Relaxed crystal structures

NaOH (I4/mmm), relaxed in r2SCAN+rVV10:
{"group": "I4/mmm", "cell": {"a": 4.288, "c": 11.335}, "sites": [["Na", "4d", 0, 0.5, 0.25], ["O", "4e", 0, 0, 0.175], ["H", "4e", 0, 0, 0.0903]]}

Na4O(OH)2 (I4/mmm), relaxed in r2SCAN+rVV10:
{"group": "I4/mmm", "cell": {"a": 4.087, "c": 13.508}, "sites": [["Na", "8g", 0, 0.5, 0.0992], ["O", "2a", 0, 0, 0], ["O", "4e", 0, 0, 0.331], ["H", "4e", 0, 0, 0.2599]]}

Na8O(O2)(OH)4 (C2/m), relaxed in r2SCAN+rVV10:
{"group": "C2/m", "cell": {"a": 6.014, "b": 6.03, "c": 11.726, "beta": 93.92}, "sites": [["Na", "8j", 0.1824, 0.2353, 0.1196], ["Na", "8j", 0.2383, 0.2488, 0.3883], ["O", "2d", 0, 0.5, 0.5], ["O", "4i", 0.905, 0, 0.0395], ["O", "4i", 0.4598, 0, 0.1915], ["O", "4i", 0.9792, 0, 0.3168], ["H", "4i", 0.4742, 0, 0.2739], ["H", "4i", 0.9438, 0, 0.2354]]}

NaSrO(OH) (P4/nmm), relaxed in r2SCAN+rVV10:
{"group": "P4/nmm", "origin": 1, "cell": {"a": 4.802, "c": 6.004}, "sites": [["O", "2a", 0, 0, 0], ["Na", "2b", 0, 0, 0.5], ["Sr", "2c", 0, 0.5, 0.0951], ["O", "2c", 0, 0.5, 0.4987], ["H", "2c", 0, 0.5, 0.6587]]}

NaPbO(OH) (P4/nmm), relaxed in r2SCAN+rVV10:
{"group": "P4/nmm", "origin": 1, "cell": {"a": 4.099, "c": 8.276}, "sites": [["O", "2a", 0, 0, 0], ["Na", "2b", 0, 0, 0.5], ["Pb", "2c", 0, 0.5, 0.1392], ["O", "2c", 0, 0.5, 0.6197], ["H", "2c", 0, 0.5, 0.7359]]}

Na2PbO(OH)2 (P4/nmm), relaxed in r2SCAN+rVV10:
{"group": "P4/nmm", "origin": 1, "cell": {"a": 4.177, "c": 11.722}, "sites": [["O", "2a", 0, 0, 0], ["Pb", "2c", 0, 0.5, 0.0954], ["Na", "4f", 0, 0, 0.3475], ["O", "2c", 0, 0.5, 0.4235], ["H", "2c", 0, 0.5, 0.5054], ["O", "2c", 0, 0.5, 0.7313], ["H", "2c", 0, 0.5, 0.8134]]}

Na2Hg(OH)2 (I4/mmm), relaxed in r2SCAN+rVV10:
{"group": "I4/mmm", "cell": {"a": 4.269, "c": 11.384}, "sites": [["Na", "4d", 0, 0.5, 0.25], ["Hg", "2b", 0, 0, 0.5], ["O", "4e", 0, 0, 0.1743], ["H", "4e", 0, 0, 0.0899]]}
